Relaxed structures from a DFT study of these cases:
- the reaction O-H* + SiMe3Cl → O-SiMe3* + HCl (SiMe3Cl = chlorotrimethylsilane) on amorphous SiO2 with 4.1 OH per nm²
- chlorotrimethylsilane adsorbed on amorphous SiO2 with 4.1 OH per nm²

They can include metastable forms and reference structures, such as a clean host or a free molecule. Learned potentials proposed many of the starting structures, and made any amorphous part.

A slab (C3ClH21O60Si30), relaxed in r2SCAN+rVV10 with the first 34 atoms held:
115
Lattice="12.0481 0 0 -0.1842 12.0409 0 0 0 30" pbc="T T F"
H 6.495 8.504 6
H 1.397 2.37 6.221
H 5.891 4.253 6.189
H 11.44 11.547 6.236
O 0.269 11.59 6.618
O 0.771 2.226 6.933
O 8.161 3.645 7.092
H 10.634 4.226 7.212
Si 6.606 3.958 7.436
Si 6.571 8.685 7.449
Si 0.771 0.764 7.654
O 7.192 10.182 7.744
H 2.94 4.14 7.884
Si 9.444 3.98 8.027
O 5.941 2.668 8.148
O 7.549 7.546 8.092
O 5.076 8.57 8.086
O 2.237 0.405 8.21
O 6.488 5.182 8.481
O 9.145 0.083 8.704
O 11.695 0.874 8.784
O 9.067 5.368 8.81
O 3.884 10.753 8.875
O 9.703 2.679 8.951
Si 7.654 6.183 8.968
Si 7.948 10.878 9
Si 3.326 0.06 9.346
Si 10.2 1.178 9.301
Si 4.285 9.267 9.312
O 8.806 9.659 9.647
O 2.968 8.441 9.835
O 6.863 11.426 10.101
O 5.329 9.28 10.562
O 2.308 11.819 10.685
Si 3.008 4.288 9.331
O 2.98 5.881 9.484
O 4.47 1.166 9.661
Si 5.365 2.516 9.671
O 4.382 3.749 9.988
O 1.802 3.558 10.134
O 7.317 6.416 10.535
Si 2.835 7.027 10.581
O 6.526 2.623 10.816
O 10.355 1.092 10.902
Si 9.198 9.467 11.213
O 1.386 6.833 11.287
O 10.688 9.984 11.489
O 11.729 3.274 11.553
O 4.122 7.031 11.584
Si 1.297 3.308 11.655
O 8.998 7.953 11.711
Si 7.111 11.486 11.705
O 9.048 3.177 11.77
Si 10.455 2.356 11.919
Si 4.958 8.402 11.91
O 7.971 0.857 12.03
Si 7.618 2.43 12.006
Si 7.652 7.079 11.964
Si 2.008 0.284 12.14
O 8.179 10.353 12.1
O 1.953 1.919 12.217
O 0.332 11.784 12.371
O 6.402 7.991 12.49
O 1.697 4.597 12.587
Si 1.163 6.133 12.74
O 5.87 11.325 12.731
O 3.97 9.263 12.85
Si 11.427 10.567 12.802
O 7.935 6.044 13.168
O 0.244 9.313 13.346
O 2.763 11.63 13.271
O 10.726 1.823 13.411
O 11.707 6.14 13.36
O 7.157 2.749 13.524
O 1.962 7.161 13.731
H 4.279 3.315 13.908
O 10.352 11.205 13.855
Si 3.369 10.282 13.956
H 3.889 5.033 14.105
Si 1.173 8.457 14.367
Si 5.958 11.277 14.382
Si 10.326 0.673 14.478
C 4.284 4.151 14.61
H 8.025 10.428 14.578
Si 8.238 6.457 14.725
O 9.692 7.204 14.746
O 8.767 0.921 14.821
Si 11.185 6.62 14.847
Si 7.414 1.84 14.875
H 5.325 4.354 14.876
O 2.289 9.496 14.883
O 7.124 10.251 14.871
O 4.569 10.691 14.939
O 6.241 0.73 14.953
H 7.011 8.314 15.146
O 7.092 7.374 15.369
O 0.144 7.774 15.422
Cl 1.359 3.221 15.523
O 8.373 5.104 15.623
O 11.241 0.768 15.799
H 11.904 1.46 15.88
H 11.839 4.734 15.911
H 9.288 4.954 15.925
O 11.095 5.354 15.865
H 7.607 3.694 16.054
O 7.317 2.765 16.174
Si 3.342 3.763 16.155
H 3.975 1.4 16.414
H 2.612 6.064 16.661
C 3.963 2.278 17.062
C 3.103 5.263 17.218
H 4.992 2.451 17.388
H 4.076 5.638 17.545
H 3.348 2.058 17.936
H 2.507 5.044 18.105

A slab (C3ClH21O60Si30), relaxed in r2SCAN+rVV10 with the first 34 atoms held:
115
Lattice="12.0481 0 0 -0.1842 12.0409 0 0 0 30" pbc="T T F"
H 6.495 8.504 6
H 1.397 2.37 6.221
H 5.891 4.253 6.189
H 11.44 11.547 6.236
O 0.269 11.59 6.618
O 0.771 2.226 6.933
O 8.161 3.645 7.092
H 10.634 4.226 7.212
Si 6.606 3.958 7.436
Si 6.571 8.685 7.449
Si 0.771 0.764 7.654
O 7.192 10.182 7.744
H 2.94 4.14 7.884
Si 9.444 3.98 8.027
O 5.941 2.668 8.148
O 7.549 7.546 8.092
O 5.076 8.57 8.086
O 2.237 0.405 8.21
O 6.488 5.182 8.481
O 9.145 0.083 8.704
O 11.695 0.874 8.784
O 9.067 5.368 8.81
O 3.884 10.753 8.875
O 9.703 2.679 8.951
Si 7.654 6.183 8.968
Si 7.948 10.878 9
Si 3.326 0.06 9.346
Si 10.2 1.178 9.301
Si 4.285 9.267 9.312
O 8.806 9.659 9.647
O 2.968 8.441 9.835
O 6.863 11.426 10.101
O 5.329 9.28 10.562
O 2.308 11.819 10.685
Si 3.018 4.3 9.33
O 3.026 5.896 9.458
O 4.472 1.164 9.661
Si 5.366 2.514 9.669
O 4.384 3.745 9.99
O 1.806 3.609 10.159
O 7.316 6.418 10.535
Si 2.851 7.02 10.574
O 6.532 2.624 10.807
O 10.353 1.093 10.901
Si 9.198 9.468 11.214
O 1.408 6.774 11.276
O 10.687 9.986 11.489
O 11.732 3.273 11.555
O 4.13 7.034 11.585
Si 1.299 3.318 11.672
O 8.995 7.955 11.714
Si 7.112 11.49 11.704
O 9.051 3.18 11.773
Si 10.458 2.356 11.918
Si 4.958 8.407 11.914
O 7.972 0.862 12.032
Si 7.618 2.434 11.999
Si 7.647 7.082 11.965
Si 2.012 0.288 12.139
O 8.184 10.361 12.103
O 1.959 1.923 12.213
O 0.331 11.798 12.353
O 6.405 8.003 12.491
O 1.687 4.574 12.659
O 5.872 11.333 12.731
Si 1.173 6.127 12.752
Si 11.444 10.57 12.79
O 3.974 9.27 12.854
O 7.915 6.045 13.171
O 11.707 6.16 13.344
O 0.272 9.325 13.325
O 2.761 11.63 13.269
O 10.724 1.815 13.408
O 7.144 2.758 13.515
O 1.967 7.182 13.71
O 10.387 11.207 13.864
H 4.006 5.052 13.962
Si 3.369 10.287 13.961
Si 1.181 8.464 14.363
Si 5.956 11.287 14.382
Si 10.32 0.666 14.472
H 8.022 10.428 14.541
H 5.518 4.382 14.567
Si 8.229 6.476 14.721
O 9.687 7.208 14.714
O 8.765 0.932 14.814
H 2.339 2.572 14.812
Si 11.183 6.636 14.83
Si 7.412 1.85 14.862
C 4.628 4.948 14.853
O 2.291 9.505 14.89
O 7.13 10.27 14.871
O 4.571 10.701 14.94
O 6.24 0.742 14.956
H 7.034 8.359 15.143
H 4.945 5.943 15.17
H 3.814 1.768 15.362
O 7.105 7.418 15.367
O 0.128 7.799 15.403
O 8.359 5.133 15.636
C 3.009 2.443 15.664
O 11.25 0.745 15.791
O 11.094 5.364 15.844
H 7.601 3.718 16.031
H 9.267 4.993 15.958
O 7.356 2.776 16.162
Si 3.719 4.068 16.209
H 11.934 5.036 16.201
H 11.04 1.395 16.464
H 2.451 1.96 16.469
Cl 2.064 5.313 16.688
H 5.51 3.258 17.673
C 4.673 3.949 17.792
H 5.072 4.923 18.08
H 4.034 3.59 18.601

A slab (C3ClH21O60Si30), relaxed in r2SCAN+rVV10 with the first 34 atoms held:
115
Lattice="12.0481 0 0 -0.1842 12.0409 0 0 0 30" pbc="T T F"
H 6.495 8.504 6
H 1.397 2.37 6.221
H 5.891 4.253 6.189
H 11.44 11.547 6.236
O 0.269 11.59 6.618
O 0.771 2.226 6.933
O 8.161 3.645 7.092
H 10.634 4.226 7.212
Si 6.606 3.958 7.436
Si 6.571 8.685 7.449
Si 0.771 0.764 7.654
O 7.192 10.182 7.744
H 2.94 4.14 7.884
Si 9.444 3.98 8.027
O 5.941 2.668 8.148
O 7.549 7.546 8.092
O 5.076 8.57 8.086
O 2.237 0.405 8.21
O 6.488 5.182 8.481
O 9.145 0.083 8.704
O 11.695 0.874 8.784
O 9.067 5.368 8.81
O 3.884 10.753 8.875
O 9.703 2.679 8.951
Si 7.654 6.183 8.968
Si 7.948 10.878 9
Si 3.326 0.06 9.346
Si 10.2 1.178 9.301
Si 4.285 9.267 9.312
O 8.806 9.659 9.647
O 2.968 8.441 9.835
O 6.863 11.426 10.101
O 5.329 9.28 10.562
O 2.308 11.819 10.685
Si 3.017 4.298 9.331
O 3.006 5.893 9.467
O 4.471 1.165 9.66
Si 5.368 2.515 9.671
O 4.387 3.749 9.989
O 1.809 3.601 10.161
O 7.316 6.415 10.535
Si 2.846 7.023 10.578
O 6.529 2.619 10.816
O 10.352 1.091 10.901
Si 9.202 9.465 11.211
O 1.402 6.792 11.29
O 11.727 3.278 11.545
O 10.694 9.978 11.48
O 4.13 7.031 11.582
Si 1.294 3.313 11.671
O 8.999 7.951 11.71
Si 7.114 11.484 11.705
O 9.048 3.174 11.778
Si 10.458 2.356 11.916
Si 4.958 8.405 11.912
O 7.973 0.854 12.04
Si 7.616 2.427 12.011
Si 7.649 7.081 11.962
Si 2.016 0.288 12.141
O 8.189 10.356 12.1
O 1.951 1.922 12.215
O 0.337 11.789 12.354
O 6.405 8.001 12.487
O 1.671 4.579 12.654
O 5.876 11.313 12.73
Si 1.163 6.131 12.758
Si 11.443 10.567 12.783
O 3.97 9.259 12.856
O 7.92 6.05 13.173
O 0.266 9.316 13.322
O 2.768 11.623 13.264
O 10.746 1.815 13.402
O 11.701 6.162 13.37
O 7.153 2.745 13.529
H 4.107 4.789 13.715
O 1.961 7.169 13.736
O 10.377 11.2 13.849
Si 3.378 10.288 13.96
Si 1.181 8.472 14.362
Si 5.976 11.261 14.382
Si 10.349 0.664 14.467
H 5.654 4.507 14.508
H 8.035 10.38 14.515
C 4.659 4.934 14.645
Si 8.215 6.491 14.723
O 9.671 7.236 14.721
O 8.812 0.963 14.843
H 4.769 6.008 14.818
Si 11.165 6.666 14.842
O 7.144 10.223 14.849
Si 7.431 1.841 14.879
O 2.296 9.502 14.889
O 4.586 10.682 14.939
O 6.304 0.697 14.968
H 7.022 8.372 15.14
H 1.511 4.522 15.324
O 7.08 7.426 15.358
O 0.134 7.81 15.416
O 8.343 5.151 15.641
Cl 3.497 2.127 15.668
O 11.322 0.699 15.755
O 11.06 5.418 15.89
H 7.591 3.715 16.033
H 9.246 5.014 15.976
Si 3.785 4.144 16.078
O 7.351 2.775 16.172
C 2.039 4.8 16.241
H 11.89 5.055 16.221
H 11.276 1.437 16.363
H 2.015 5.884 16.37
H 1.559 4.321 17.099
H 5.628 3.732 17.649
C 4.707 4.314 17.676
H 4.968 5.362 17.846
H 4.107 3.967 18.519

A slab (C3ClH21O60Si30), relaxed in r2SCAN+rVV10 with the first 34 atoms held:
115
Lattice="12.0481 0 0 -0.1842 12.0409 0 0 0 30" pbc="T T F"
H 6.495 8.504 6
H 1.397 2.37 6.221
H 5.891 4.253 6.189
H 11.44 11.547 6.236
O 0.269 11.59 6.618
O 0.771 2.226 6.933
O 8.161 3.645 7.092
H 10.634 4.226 7.212
Si 6.606 3.958 7.436
Si 6.571 8.685 7.449
Si 0.771 0.764 7.654
O 7.192 10.182 7.744
H 2.94 4.14 7.884
Si 9.444 3.98 8.027
O 5.941 2.668 8.148
O 7.549 7.546 8.092
O 5.076 8.57 8.086
O 2.237 0.405 8.21
O 6.488 5.182 8.481
O 9.145 0.083 8.704
O 11.695 0.874 8.784
O 9.067 5.368 8.81
O 3.884 10.753 8.875
O 9.703 2.679 8.951
Si 7.654 6.183 8.968
Si 7.948 10.878 9
Si 3.326 0.06 9.346
Si 10.2 1.178 9.301
Si 4.285 9.267 9.312
O 8.806 9.659 9.647
O 2.968 8.441 9.835
O 6.863 11.426 10.101
O 5.329 9.28 10.562
O 2.308 11.819 10.685
Si 3.018 4.3 9.33
O 3.025 5.896 9.458
O 4.472 1.164 9.661
Si 5.366 2.514 9.669
O 4.384 3.745 9.991
O 1.806 3.61 10.159
O 7.315 6.417 10.535
Si 2.851 7.02 10.574
O 6.531 2.623 10.809
O 10.352 1.093 10.901
Si 9.197 9.467 11.214
O 1.409 6.776 11.277
O 10.687 9.985 11.49
O 11.731 3.276 11.551
O 4.13 7.034 11.585
Si 1.297 3.318 11.67
O 8.994 7.955 11.714
Si 7.112 11.49 11.704
O 9.049 3.181 11.77
Si 10.456 2.359 11.916
Si 4.958 8.407 11.914
O 7.972 0.861 12.033
Si 7.618 2.434 12.001
Si 7.646 7.081 11.965
Si 2.01 0.287 12.138
O 8.183 10.36 12.103
O 1.955 1.922 12.212
O 0.33 11.796 12.353
O 6.404 8.002 12.491
O 1.685 4.573 12.658
O 5.871 11.333 12.73
Si 1.172 6.127 12.752
Si 11.443 10.569 12.792
O 3.973 9.27 12.854
O 7.914 6.044 13.17
O 11.705 6.161 13.343
O 0.271 9.323 13.327
O 2.76 11.63 13.268
O 10.725 1.819 13.405
O 7.146 2.757 13.517
O 1.966 7.179 13.713
O 10.384 11.206 13.865
H 3.992 5.09 14.022
Si 3.368 10.287 13.961
Si 1.181 8.463 14.364
Si 5.957 11.285 14.38
Si 10.326 0.668 14.47
H 8.018 10.412 14.52
H 5.487 4.338 14.573
Si 8.228 6.473 14.721
O 9.686 7.206 14.714
O 8.773 0.937 14.817
H 2.296 2.554 14.811
Si 11.182 6.635 14.83
Si 7.417 1.849 14.865
C 4.621 4.921 14.898
O 2.291 9.503 14.889
O 7.13 10.264 14.865
O 4.57 10.703 14.94
O 6.247 0.738 14.956
H 7.029 8.353 15.141
H 3.784 1.742 15.314
H 4.977 5.889 15.257
O 7.103 7.413 15.368
O 0.128 7.797 15.404
C 2.981 2.406 15.648
O 8.359 5.129 15.634
O 11.272 0.742 15.777
O 11.096 5.361 15.843
H 7.597 3.714 16.036
H 9.265 4.992 15.962
O 7.352 2.773 16.165
Si 3.699 4.016 16.228
H 11.938 5.044 16.207
H 11.168 1.477 16.383
H 2.443 1.898 16.45
Cl 2.046 5.26 16.724
H 5.473 3.159 17.682
C 4.64 3.853 17.814
H 5.047 4.816 18.128
H 3.994 3.479 18.61

A slab (C3ClH21O60Si30), relaxed in r2SCAN+rVV10 with the first 34 atoms held:
115
Lattice="12.0481 0 0 -0.1842 12.0409 0 0 0 30" pbc="T T F"
H 6.495 8.504 6
H 1.397 2.37 6.221
H 5.891 4.253 6.189
H 11.44 11.547 6.236
O 0.269 11.59 6.618
O 0.771 2.226 6.933
O 8.161 3.645 7.092
H 10.634 4.226 7.212
Si 6.606 3.958 7.436
Si 6.571 8.685 7.449
Si 0.771 0.764 7.654
O 7.192 10.182 7.744
H 2.94 4.14 7.884
Si 9.444 3.98 8.027
O 5.941 2.668 8.148
O 7.549 7.546 8.092
O 5.076 8.57 8.086
O 2.237 0.405 8.21
O 6.488 5.182 8.481
O 9.145 0.083 8.704
O 11.695 0.874 8.784
O 9.067 5.368 8.81
O 3.884 10.753 8.875
O 9.703 2.679 8.951
Si 7.654 6.183 8.968
Si 7.948 10.878 9
Si 3.326 0.06 9.346
Si 10.2 1.178 9.301
Si 4.285 9.267 9.312
O 8.806 9.659 9.647
O 2.968 8.441 9.835
O 6.863 11.426 10.101
O 5.329 9.28 10.562
O 2.308 11.819 10.685
Si 3.017 4.295 9.33
O 3.01 5.892 9.456
O 4.469 1.166 9.66
Si 5.366 2.515 9.67
O 4.388 3.75 9.987
O 1.812 3.595 10.163
O 7.321 6.421 10.535
Si 2.852 7.019 10.571
O 6.526 2.616 10.813
O 10.349 1.094 10.901
Si 9.199 9.473 11.216
O 1.411 6.782 11.281
O 11.73 3.275 11.546
O 10.681 10.004 11.51
O 4.138 7.023 11.572
Si 1.298 3.31 11.675
O 9.004 7.959 11.712
Si 7.109 11.489 11.704
O 9.038 3.182 11.767
Si 10.449 2.366 11.908
Si 4.962 8.397 11.908
O 7.965 0.859 12.046
Si 7.609 2.432 12.012
Si 7.657 7.083 11.964
Si 2.015 0.28 12.144
O 8.179 10.359 12.103
O 1.952 1.915 12.226
O 0.339 11.787 12.387
O 6.409 7.998 12.489
O 1.684 4.571 12.657
Si 1.174 6.123 12.75
O 5.865 11.315 12.723
O 3.961 9.247 12.843
Si 11.421 10.584 12.825
O 7.937 6.045 13.164
O 2.78 11.618 13.261
O 10.713 1.834 13.398
O 11.709 6.15 13.351
O 0.222 9.322 13.374
O 7.136 2.758 13.525
O 1.961 7.175 13.72
O 10.361 11.238 13.891
Si 3.377 10.27 13.953
Si 1.169 8.458 14.372
Si 5.966 11.266 14.372
Si 10.309 0.718 14.487
H 8.039 10.419 14.506
Si 8.235 6.45 14.724
O 9.692 7.193 14.745
Si 11.186 6.616 14.841
O 6.23 0.72 14.945
O 8.758 0.964 14.857
Si 7.378 1.856 14.883
O 2.286 9.498 14.883
O 7.154 10.263 14.856
O 4.591 10.652 14.93
H 7.024 8.318 15.138
O 7.1 7.38 15.367
O 0.147 7.762 15.428
O 8.357 5.094 15.615
O 11.312 0.986 15.721
H 1.879 0.355 15.809
O 11.09 5.339 15.845
H 3.55 0.947 15.889
H 9.264 4.927 15.924
H 0.722 3.089 16.004
H 2.319 3.877 16.032
H 11.864 4.798 16.042
H 7.518 3.702 16.075
O 7.246 2.769 16.185
C 2.693 0.621 16.485
H 11.174 0.693 16.625
C 1.529 3.445 16.651
H 2.808 11.768 17.036
H 1.168 4.21 17.345
Si 2.16 1.978 17.62
H 4.369 2.799 18.292
Cl 0.519 1.275 18.725
C 3.479 2.46 18.829
H 3.766 1.608 19.448
H 3.149 3.263 19.488

A slab (C3ClH21O60Si30), relaxed in r2SCAN+rVV10 with the first 34 atoms held:
115
Lattice="12.0481 0 0 -0.1842 12.0409 0 0 0 30" pbc="T T F"
H 6.495 8.504 6
H 1.397 2.37 6.221
H 5.891 4.253 6.189
H 11.44 11.547 6.236
O 0.269 11.59 6.618
O 0.771 2.226 6.933
O 8.161 3.645 7.092
H 10.634 4.226 7.212
Si 6.606 3.958 7.436
Si 6.571 8.685 7.449
Si 0.771 0.764 7.654
O 7.192 10.182 7.744
H 2.94 4.14 7.884
Si 9.444 3.98 8.027
O 5.941 2.668 8.148
O 7.549 7.546 8.092
O 5.076 8.57 8.086
O 2.237 0.405 8.21
O 6.488 5.182 8.481
O 9.145 0.083 8.704
O 11.695 0.874 8.784
O 9.067 5.368 8.81
O 3.884 10.753 8.875
O 9.703 2.679 8.951
Si 7.654 6.183 8.968
Si 7.948 10.878 9
Si 3.326 0.06 9.346
Si 10.2 1.178 9.301
Si 4.285 9.267 9.312
O 8.806 9.659 9.647
O 2.968 8.441 9.835
O 6.863 11.426 10.101
O 5.329 9.28 10.562
O 2.308 11.819 10.685
Si 3.01 4.288 9.331
O 2.986 5.882 9.482
O 4.471 1.165 9.661
Si 5.366 2.515 9.671
O 4.383 3.748 9.99
O 1.802 3.562 10.134
O 7.317 6.416 10.535
Si 2.836 7.027 10.579
O 6.527 2.62 10.816
O 10.354 1.091 10.902
Si 9.197 9.467 11.213
O 1.386 6.831 11.283
O 10.686 9.984 11.488
O 11.729 3.273 11.55
O 4.121 7.032 11.585
Si 1.296 3.309 11.655
O 8.998 7.953 11.713
Si 7.11 11.487 11.705
O 9.048 3.177 11.77
Si 10.456 2.356 11.918
Si 4.957 8.402 11.911
O 7.973 0.856 12.033
Si 7.618 2.429 12.007
Si 7.652 7.078 11.965
Si 2.007 0.284 12.14
O 8.175 10.351 12.101
O 1.953 1.92 12.216
O 0.33 11.787 12.37
O 6.402 7.991 12.491
O 1.692 4.598 12.589
Si 1.159 6.134 12.735
O 5.867 11.327 12.729
Si 11.424 10.57 12.8
O 3.971 9.265 12.851
O 7.934 6.043 13.168
O 0.242 9.316 13.346
O 2.761 11.63 13.271
O 10.728 1.824 13.411
O 11.702 6.146 13.354
O 7.157 2.749 13.524
O 1.958 7.164 13.726
O 10.343 11.205 13.848
H 4.262 3.248 13.914
H 3.912 4.983 14.014
Si 3.369 10.283 13.957
Si 1.171 8.459 14.365
Si 5.958 11.277 14.38
Si 10.327 0.673 14.477
H 8.014 10.395 14.515
C 4.287 4.122 14.569
Si 8.238 6.453 14.726
O 9.689 7.205 14.748
O 8.773 0.934 14.829
H 5.333 4.314 14.823
Si 11.183 6.621 14.843
Si 7.413 1.842 14.877
O 2.288 9.496 14.882
O 7.125 10.249 14.86
O 4.569 10.693 14.94
O 6.244 0.729 14.955
H 7.003 8.304 15.15
O 7.089 7.364 15.373
O 0.142 7.775 15.419
Cl 1.366 3.219 15.53
O 8.378 5.099 15.621
O 11.257 0.748 15.788
H 11.885 1.468 15.899
H 11.843 4.731 15.896
H 9.294 4.949 15.918
O 11.099 5.352 15.857
H 7.604 3.694 16.057
Si 3.337 3.836 16.131
O 7.306 2.768 16.174
H 2.557 6.149 16.46
H 4.026 1.513 16.553
C 3.98 2.431 17.143
C 3.066 5.406 17.079
H 4.03 5.83 17.374
H 4.998 2.652 17.473
H 3.356 2.252 18.019
H 2.474 5.244 17.981

A slab (C3H20O60Si30), relaxed in r2SCAN+rVV10 with the first 34 atoms held:
113
Lattice="12.0481 0 0 -0.1842 12.0409 0 0 0 30" pbc="T T F"
H 6.495 8.504 6
H 1.397 2.37 6.221
H 5.891 4.253 6.189
H 11.44 11.547 6.236
O 0.269 11.59 6.618
O 0.771 2.226 6.933
O 8.161 3.645 7.092
H 10.634 4.226 7.212
Si 6.606 3.958 7.436
Si 6.571 8.685 7.449
Si 0.771 0.764 7.654
O 7.192 10.182 7.744
H 2.94 4.14 7.884
Si 9.444 3.98 8.027
O 5.941 2.668 8.148
O 7.549 7.546 8.092
O 5.076 8.57 8.086
O 2.237 0.405 8.21
O 6.488 5.182 8.481
O 9.145 0.083 8.704
O 11.695 0.874 8.784
O 9.067 5.368 8.81
O 3.884 10.753 8.875
O 9.703 2.679 8.951
Si 7.654 6.183 8.968
Si 7.948 10.878 9
Si 3.326 0.06 9.346
Si 10.2 1.178 9.301
Si 4.285 9.267 9.312
O 8.806 9.659 9.647
O 2.968 8.441 9.835
O 6.863 11.426 10.101
O 5.329 9.28 10.562
O 2.308 11.819 10.685
Si 3.018 4.298 9.33
O 3.019 5.894 9.457
O 4.471 1.164 9.659
Si 5.363 2.514 9.667
O 4.388 3.749 9.989
O 1.812 3.594 10.155
O 7.311 6.427 10.529
Si 2.85 7.02 10.573
O 6.527 2.609 10.808
O 10.34 1.095 10.903
Si 9.198 9.468 11.215
O 1.407 6.782 11.274
O 11.73 3.277 11.533
O 10.677 10.002 11.507
O 4.136 7.029 11.577
Si 1.299 3.317 11.669
O 8.998 7.956 11.712
Si 7.105 11.483 11.703
O 9.037 3.18 11.761
Si 10.453 2.371 11.905
Si 4.962 8.399 11.913
Si 7.611 2.432 12.001
Si 7.654 7.076 11.962
Si 2.004 0.284 12.14
O 7.952 0.854 12.072
O 8.176 10.355 12.105
O 1.948 1.918 12.217
O 0.323 11.797 12.372
O 6.408 7.991 12.499
O 1.688 4.576 12.644
Si 1.167 6.127 12.748
O 5.856 11.297 12.712
Si 11.416 10.588 12.82
O 3.973 9.256 12.856
O 7.94 6.012 13.132
O 11.706 6.16 13.338
O 2.757 11.619 13.267
O 10.715 1.849 13.399
O 0.222 9.338 13.377
O 7.135 2.771 13.517
O 1.958 7.187 13.707
O 10.342 11.247 13.873
Si 3.357 10.271 13.958
Si 1.156 8.454 14.375
H 7.984 10.284 14.413
Si 5.955 11.235 14.358
Si 10.332 0.717 14.483
Si 8.279 6.339 14.704
O 9.694 7.144 14.735
Si 7.386 1.849 14.847
O 7.125 10.221 14.848
O 6.265 0.695 14.919
O 8.802 1.057 14.903
Si 11.201 6.574 14.859
O 2.278 9.494 14.887
O 4.563 10.687 14.939
H 6.976 8.117 15.201
O 7.108 7.185 15.418
O 0.138 7.758 15.422
O 8.574 4.975 15.515
H 7.918 4.285 15.733
O 11.325 0.782 15.755
H 4.242 3.739 15.936
O 11.277 5.302 15.851
H 10.4 4.902 15.976
H 4.158 1.982 16.129
O 7.191 2.816 16.121
H 11.457 1.627 16.188
C 4.368 2.92 16.647
Si 6.073 2.92 17.384
H 3.617 3.043 17.431
H 6.331 5.376 17.553
H 6.161 0.518 17.948
C 6.463 4.526 18.226
C 6.347 1.451 18.485
H 7.492 4.546 18.59
H 7.371 1.425 18.865
H 5.804 4.678 19.084
H 5.674 1.476 19.345

A slab (C3H20O60Si30), relaxed in r2SCAN+rVV10 with the first 34 atoms held:
113
Lattice="12.0481 0 0 -0.1842 12.0409 0 0 0 30" pbc="T T F"
H 6.495 8.504 6
H 1.397 2.37 6.221
H 5.891 4.253 6.189
H 11.44 11.547 6.236
O 0.269 11.59 6.618
O 0.771 2.226 6.933
O 8.161 3.645 7.092
H 10.634 4.226 7.212
Si 6.606 3.958 7.436
Si 6.571 8.685 7.449
Si 0.771 0.764 7.654
O 7.192 10.182 7.744
H 2.94 4.14 7.884
Si 9.444 3.98 8.027
O 5.941 2.668 8.148
O 7.549 7.546 8.092
O 5.076 8.57 8.086
O 2.237 0.405 8.21
O 6.488 5.182 8.481
O 9.145 0.083 8.704
O 11.695 0.874 8.784
O 9.067 5.368 8.81
O 3.884 10.753 8.875
O 9.703 2.679 8.951
Si 7.654 6.183 8.968
Si 7.948 10.878 9
Si 3.326 0.06 9.346
Si 10.2 1.178 9.301
Si 4.285 9.267 9.312
O 8.806 9.659 9.647
O 2.968 8.441 9.835
O 6.863 11.426 10.101
O 5.329 9.28 10.562
O 2.308 11.819 10.685
Si 3.019 4.298 9.33
O 3.022 5.894 9.457
O 4.47 1.163 9.659
Si 5.363 2.513 9.665
O 4.388 3.748 9.989
O 1.813 3.594 10.154
O 7.312 6.428 10.529
Si 2.851 7.019 10.572
O 6.53 2.605 10.802
O 10.34 1.096 10.903
Si 9.197 9.47 11.216
O 1.407 6.781 11.271
O 11.732 3.278 11.533
O 10.672 10.01 11.515
O 4.136 7.029 11.577
Si 1.301 3.318 11.669
O 8.999 7.957 11.713
Si 7.103 11.484 11.702
O 9.036 3.18 11.756
Si 10.453 2.374 11.904
Si 4.963 8.399 11.913
Si 7.61 2.432 11.997
Si 7.657 7.075 11.962
Si 2.003 0.284 12.14
O 7.951 0.854 12.078
O 8.171 10.353 12.105
O 1.951 1.919 12.217
O 0.321 11.802 12.378
O 6.408 7.985 12.501
O 1.692 4.578 12.642
Si 1.17 6.128 12.746
O 5.85 11.292 12.705
Si 11.405 10.601 12.83
O 3.974 9.254 12.857
O 7.947 6.005 13.127
O 11.711 6.156 13.342
O 2.758 11.619 13.264
O 10.71 1.858 13.401
O 0.205 9.35 13.396
O 7.124 2.782 13.506
O 1.956 7.197 13.701
O 10.326 11.268 13.874
Si 3.359 10.273 13.957
Si 1.152 8.46 14.376
H 7.979 10.276 14.388
Si 5.954 11.237 14.351
Si 10.319 0.736 14.492
Si 8.294 6.313 14.7
O 9.703 7.127 14.741
Si 7.367 1.87 14.847
O 7.128 10.227 14.84
O 6.262 0.701 14.897
O 8.798 1.109 14.928
H 4.827 4.484 14.942
Si 11.213 6.566 14.866
O 2.277 9.498 14.886
O 4.564 10.689 14.937
H 4.167 2.844 14.991
H 6.973 8.075 15.209
O 7.117 7.145 15.424
O 0.145 7.753 15.428
O 8.601 4.942 15.497
C 4.434 3.708 15.605
H 7.944 4.262 15.742
O 11.316 0.785 15.761
O 11.303 5.295 15.858
H 3.513 4.093 16.049
H 10.433 4.883 15.98
O 7.114 2.839 16.114
H 11.406 1.608 16.244
Si 5.675 3.26 16.915
H 4.899 0.944 17.294
H 6.403 5.585 17.372
C 5.138 1.801 17.927
C 6.122 4.716 17.972
H 4.245 2.047 18.507
H 5.917 1.498 18.63
H 6.951 4.48 18.643
H 5.268 5.008 18.589
